Relaxed structures: I4/mmm Pa(101) on I-42d AgInTe2(110)

6 cells of Pa(101) on 1 of AgInTe2(110), with [010] along [1-11]; the film is strained by +2.7% and −4.0% in the plane and +1.3% along its normal. The learned potential PET-MAD placed the film on the substrate, for up to three pairs of terminations. DFT then relaxed up to 6 Å on each side of the interface, with the rest of the substrate held and the rest of the film rigid, and the same atoms of each slab alone.

The interface (Ag10In10Pa30Te20), relaxed in r2SCAN+rVV10:
70
Lattice="7.8335 0 0 -2.446 7.4418 0 0 0 48" pbc="T T F"
Te -1.247 6.55 7.242
Te 3.864 2.847 7.743
In 6.213 4.16 8.44
Ag 3.363 0.159 8.493
Ag -2.165 7.149 9.763
Te 0.016 2.611 10.071
In 2.587 3.719 10.065
Te 2.865 6.512 10.074
In 3.917 0 12.316
Te 3.99 2.807 12.336
Ag -1.223 3.721 12.316
Te -1.173 6.496 12.297
In 0 0 14.613
Te 0.073 2.807 14.594
Ag 2.694 3.721 14.613
Te 2.744 6.496 14.633
Ag 3.917 0 16.91
Te 3.967 2.775 16.89
In -1.223 3.721 16.91
Te -1.15 6.527 16.93
Ag 0 0 19.207
Te 0.05 2.775 19.226
In 2.694 3.721 19.207
Te 2.767 6.527 19.187
In 3.917 0 21.504
Te 3.99 2.807 21.523
Ag -1.223 3.721 21.504
Te -1.173 6.496 21.484
In 0 0 23.8
Te 0.073 2.807 23.781
Ag 2.694 3.721 23.8
Te 2.744 6.496 23.82
Te 3.964 2.676 25.953
In 6.548 3.748 26.026
Ag 1.42 7.304 26.129
Te -1.277 6.57 26.267
Te 0.05 2.845 28.392
In 3.348 3.158 28.638
Ag 5.297 5.324 28.589
Te 2.737 7.186 28.679
Pa 5.794 2.366 30.721
Pa -0.034 0.268 30.765
Pa -0.424 5.149 30.86
Pa 3.311 0.439 31.051
Pa 3.506 5.345 31.11
Pa 1.543 2.93 31.16
Pa 5.747 0.591 33.297
Pa 3.781 3.104 33.327
Pa 1.532 5.595 33.326
Pa 5.479 5.627 33.319
Pa 1.828 0.684 33.419
Pa -0.335 3.119 33.384
Pa -0.254 1.185 35.771
Pa 3.663 1.185 35.771
Pa 1.542 3.666 35.771
Pa 5.459 3.666 35.771
Pa -0.579 6.147 35.771
Pa 3.338 6.147 35.771
Pa 2.013 1.682 38.321
Pa 5.93 1.682 38.321
Pa -0.108 4.163 38.321
Pa 3.809 4.163 38.321
Pa 1.688 6.644 38.321
Pa 5.605 6.644 38.321
Pa -0.327 1.883 40.721
Pa 3.59 1.883 40.721
Pa 1.469 4.364 40.721
Pa 5.386 4.364 40.721
Pa -0.652 6.844 40.721
Pa 3.265 6.844 40.721

The strained slab of I4/mmm Pa(101) alone (Pa30), relaxed in r2SCAN+rVV10:
30
Lattice="7.8335 0 0 -2.446 7.4418 0 0 0 24" pbc="T T F"
Pa -2.042 6.744 7.31
Pa 1.977 1.921 7.369
Pa 6.109 2.024 7.365
Pa 3.779 4.386 7.377
Pa 0.08 4.465 7.366
Pa 1.703 7.039 7.417
Pa 3.995 2.337 9.714
Pa 0.106 2.383 9.741
Pa 5.785 4.805 9.704
Pa 1.917 4.871 9.728
Pa -0.254 7.309 9.737
Pa 3.724 7.338 9.681
Pa 0.155 0.432 12.141
Pa 4.072 0.432 12.141
Pa 1.951 2.913 12.141
Pa 5.868 2.913 12.141
Pa -0.17 5.393 12.141
Pa 3.747 5.393 12.141
Pa 2.422 0.929 14.691
Pa 6.338 0.929 14.691
Pa 0.301 3.41 14.691
Pa 4.218 3.41 14.691
Pa -1.82 5.891 14.691
Pa 2.097 5.891 14.691
Pa 0.082 1.13 17.092
Pa 3.998 1.13 17.092
Pa 1.878 3.611 17.092
Pa 5.794 3.611 17.092
Pa -0.243 6.091 17.092
Pa 3.673 6.091 17.092
